Relaxed crystal structures

Ba2Pd(PO4)2 (C2/m), relaxed in r2SCAN:
{"group": "C2/m", "cell": {"a": 12.248, "b": 5.196, "c": 6.909, "beta": 104.83}, "sites": [["Ba", "4i", 0.3283, 0, 0.2867], ["Pd", "2a", 0, 0, 0], ["P", "4i", 0.3644, 0, 0.7949], ["O", "4i", 0.2446, 0, 0.6554], ["O", "4i", 0.453, 0, 0.6777], ["O", "8j", 0.1274, 0.2598, 0.0648]]}

P2O5 (C2/c), relaxed in r2SCAN:
{"group": "C2/c", "cell": {"a": 11.859, "b": 5.379, "c": 5.046, "beta": 115.81}, "sites": [["P", "8f", 0.14, 0.3391, 0.3666], ["O", "4e", 0, 0.222, 0.25], ["O", "8f", 0.1153, 0.4397, 1.0477], ["O", "8f", 0.2996, 0.42, 0.5044]]}

BaP2O6 (P-31m), relaxed in r2SCAN:
{"group": "P-31m", "cell": {"a": 4.567, "c": 5.869}, "sites": [["Ba", "1a", 0, 0, 0], ["P", "2d", "1/3", "2/3", 0.5], ["O", "6k", 0.387, 0, 0.3363]]}

PdO2 (P-3m1), relaxed in r2SCAN:
{"group": "P-3m1", "cell": {"a": 3.053, "c": 4.387}, "sites": [["Pd", "1a", 0, 0, 0], ["O", "2d", "1/3", "2/3", 0.2211]]}

PdO2 (Fd-3m), relaxed in r2SCAN:
{"group": "Fd-3m", "origin": 2, "cell": {"a": 8.559}, "sites": [["Pd", "16d", 0.5, 0.5, 0.5], ["O", "32e", 0.2661, 0.2661, 0.2661]]}

PdO2 (R-3m), relaxed in r2SCAN:
{"group": "R-3m", "cell": {"a": 3.045, "c": 15.664}, "sites": [["Pd", "3a", 0, 0, 0], ["O", "6c", 0, 0, 0.3956]]}

Ba2Pd3O8 (R-3m), relaxed in r2SCAN:
{"group": "R-3m", "cell": {"a": 6.293, "c": 17.324}, "sites": [["Ba", "6c", 0, 0, 0.1438], ["Pd", "9e", 0.5, 0, 0], ["O", "18h", 0.8136, 0.1864, 0.0605], ["O", "6c", 0, 0, 0.3898]]}
